Relaxed structures: In0.0625Al0.4375Ga0.5N/Al0.9375Ga0.0625N on AlN(0001)

Each layer is strained to the substrate's lattice, and an alloy is one quasirandom cell.

Bulk In0.0625Al0.4375Ga0.5N, strained in its (0001) plane (In0.0625Al0.4375Ga0.5N), relaxed in r2SCAN+rVV10:
{"group": "Cm", "cell": {"a": 10.746, "b": 6.204, "c": 10.374, "beta": 90.0}, "sites": [["Al", "2a", 0.1656, 0.5, 0.8756], ["Al", "2a", 0.1677, 0, 0.3767], ["Al", "2a", 0.1682, 0.5, 0.3757], ["Al", "2a", 0.3331, 0.5, 0.6289], ["Al", "2a", 0.3357, 0, 0.6218], ["Al", "4b", 0.417, 0.2482, 0.8745], ["Ga", "2a", 0.333, 0.5, 0.1212], ["Ga", "2a", 0.3344, 0, 0.1259], ["Ga", "4b", 0.0822, 0.2544, 0.6199], ["Ga", "4b", 0.0834, 0.2523, 0.1275], ["Ga", "4b", 0.4156, 0.2519, 0.3758], ["In", "2a", 0.1662, 0, 0.8696], ["N", "2a", 0.1671, 0, 0.1927], ["N", "2a", 0.1687, 0.5, 0.1944], ["N", "2a", 0.1693, 0.5, 0.6924], ["N", "2a", 0.1699, 0, 0.6682], ["N", "2a", 0.3295, 0.5, 0.4458], ["N", "2a", 0.3314, 0, 0.4403], ["N", "2a", 0.3333, 0.5, 0.931], ["N", "2a", 0.346, 0, 0.94], ["N", "4b", 0.0766, 0.2696, 0.9407], ["N", "4b", 0.0865, 0.2516, 0.4324], ["N", "4b", 0.4135, 0.2488, 0.6895], ["N", "4b", 0.4158, 0.2522, 0.1895]]}

A superlattice of the two layers (35 Al, 11 Ga, 2 In and 48 N atoms), relaxed in r2SCAN:
96
Lattice="6.204 0 0 -3.102 5.3728 0 0 0 30.5296" pbc="T T T"
N 1.679 0.831 0.617
N 4.537 0.828 0.613
N 0.009 3.725 0.617
N 3.104 3.583 0.689
In 0.005 1.794 1.347
Al 3.11 1.785 1.298
Al -1.54 4.484 1.282
Al 1.55 4.487 1.298
N 3.141 1.806 3.225
N -1.575 4.463 3.191
N 1.584 4.503 3.225
N -0.028 1.775 3.442
Al 3.108 3.585 3.848
Ga 1.579 0.88 3.932
Al 4.634 0.884 3.92
Ga 0.001 3.614 3.932
N 4.673 0.907 5.809
N 3.14 3.604 5.753
N 1.526 0.869 5.887
N -0.035 3.573 5.887
Al -0.008 1.786 6.46
Ga 3.106 1.806 6.466
Al -1.563 4.47 6.471
Ga 1.566 4.473 6.466
N -0.005 1.788 8.378
N 3.102 1.805 8.407
N -1.568 4.468 8.359
N 1.563 4.471 8.407
Ga 1.557 0.883 9.046
Ga -0.007 3.593 9.046
Ga 4.643 0.89 9.059
Ga 3.105 3.584 9.105
N 1.673 0.826 10.993
N 4.534 0.826 10.996
N 0 3.722 10.993
N 3.101 3.582 11.088
In 0.001 1.792 11.725
Al 3.105 1.782 11.667
Al -1.545 4.481 11.661
Al 1.544 4.484 11.667
N 3.137 1.806 13.593
N -1.583 4.459 13.571
N 1.581 4.501 13.593
N -0.034 1.771 13.826
Al 3.099 3.58 14.231
Ga 1.579 0.878 14.304
Al 4.625 0.879 14.295
Ga -0.001 3.615 14.304
N 4.631 0.883 16.19
N 3.098 3.58 16.15
N 1.558 0.885 16.251
N -0.006 3.593 16.251
Al -0.014 1.783 16.786
Al 3.102 1.796 16.805
Al -1.566 4.469 16.816
Al 1.555 4.475 16.805
N -0.007 1.787 18.68
N 3.102 1.796 18.695
N -1.562 4.471 18.701
N 1.555 4.475 18.695
Al 1.545 0.896 19.284
Al 4.652 0.895 19.292
Al -0.003 3.576 19.284
Al 3.098 3.58 19.309
N 1.547 0.897 21.175
N 4.653 0.896 21.179
N -0.001 3.578 21.175
N 3.1 3.581 21.195
Al -0.001 1.79 21.786
Al 3.1 1.785 21.78
Al -1.548 4.479 21.776
Al 1.545 4.479 21.78
N 3.102 1.749 23.665
N 0.001 1.791 23.684
N -1.514 4.499 23.663
N 1.514 4.499 23.665
Al 1.55 0.896 24.289
Al 4.655 0.897 24.289
Al 0 3.581 24.289
Ga 3.103 3.583 24.286
N 1.551 0.897 26.185
N 4.657 0.898 26.184
N 0.002 3.581 26.185
N 3.105 3.583 26.228
Al 0.002 1.792 26.799
Al 3.104 1.79 26.789
Al -1.547 4.48 26.792
Al 1.551 4.48 26.789
N 0.004 1.793 28.704
N 3.106 1.8 28.672
N -1.553 4.476 28.677
N 1.56 4.476 28.672
Al 1.572 0.89 29.275
Al 4.64 0.888 29.274
Al 0.006 3.603 29.275
Al 3.104 3.583 29.296

A superlattice of the two layers (34 Al, 13 Ga, 1 In and 48 N atoms), relaxed in r2SCAN:
96
Lattice="6.204 0 0 -3.102 5.3728 0 0 0 30.5296" pbc="T T T"
N -0.031 1.773 0.643
N -1.58 4.46 0.64
N 3.135 1.808 0.67
N 1.582 4.497 0.67
Ga 1.549 0.895 1.311
Al 4.656 0.897 1.29
Ga -0.002 3.58 1.311
Al 3.105 3.584 1.283
N 4.693 0.919 3.188
N 3.141 3.604 3.173
N 1.519 0.879 3.272
N -0.031 3.563 3.272
Al -0.002 1.79 3.875
Ga 3.112 1.802 3.855
Al -1.557 4.474 3.86
Ga 1.566 4.48 3.855
N 0 1.791 5.786
N 3.107 1.805 5.802
N -1.561 4.471 5.753
N 1.566 4.475 5.802
Ga 1.564 0.885 6.449
Ga -0.003 3.599 6.449
Ga 4.645 0.891 6.465
Ga 3.11 3.586 6.499
N 1.677 0.827 8.396
N 4.536 0.828 8.404
N 0.004 3.725 8.396
N 3.104 3.583 8.489
In 0.006 1.794 9.125
Al 3.107 1.783 9.075
Al -1.541 4.483 9.065
Al 1.546 4.486 9.075
N 3.136 1.804 11.005
N -1.577 4.462 10.975
N 1.579 4.5 11.005
N -0.03 1.774 11.225
Al 3.104 3.583 11.634
Ga 1.576 0.878 11.719
Al 4.631 0.883 11.7
Ga -0.002 3.612 11.719
N 3.137 3.602 13.547
N 4.668 0.904 13.59
N 1.526 0.867 13.673
N -0.037 3.574 13.673
Al -0.011 1.785 14.237
Ga 3.105 1.801 14.264
Al -1.563 4.47 14.268
Ga 1.561 4.475 14.264
N -0.008 1.786 16.146
N 3.101 1.795 16.219
N -1.563 4.47 16.166
N 1.554 4.475 16.219
Al 1.538 0.892 16.771
Al 4.658 0.898 16.789
Al -0.01 3.572 16.771
Al 3.103 3.583 16.806
N 1.543 0.894 18.667
N 4.655 0.897 18.678
N -0.006 3.575 18.667
N 3.101 3.581 18.694
Al -0.002 1.79 19.288
Al 3.098 1.784 19.274
Al -1.549 4.479 19.278
Al 1.543 4.477 19.274
N 3.099 1.749 21.165
N -0.001 1.79 21.188
N -1.517 4.497 21.167
N 1.513 4.496 21.165
Al 1.549 0.895 21.793
Al 4.651 0.894 21.79
Al -0.002 3.58 21.793
Ga 3.1 3.581 21.796
N 1.55 0.894 23.69
N 4.652 0.895 23.688
N -0.001 3.582 23.69
N 3.101 3.581 23.748
Al -0.001 1.79 24.296
Al 3.101 1.783 24.306
Al -1.546 4.48 24.308
Al 1.544 4.48 24.306
N 0 1.791 26.193
N 3.102 1.787 26.197
N -1.548 4.479 26.201
N 1.548 4.479 26.197
Al 1.552 0.897 26.802
Al 4.652 0.895 26.8
Al 0.001 3.582 26.802
Al 3.1 3.581 26.794
N 1.554 0.898 28.695
N 4.652 0.895 28.691
N 0.004 3.583 28.695
N 3.1 3.581 28.688
Al -0.001 1.791 29.289
Al 3.105 1.792 29.3
Al -1.551 4.477 29.285
Al 1.554 4.479 29.3
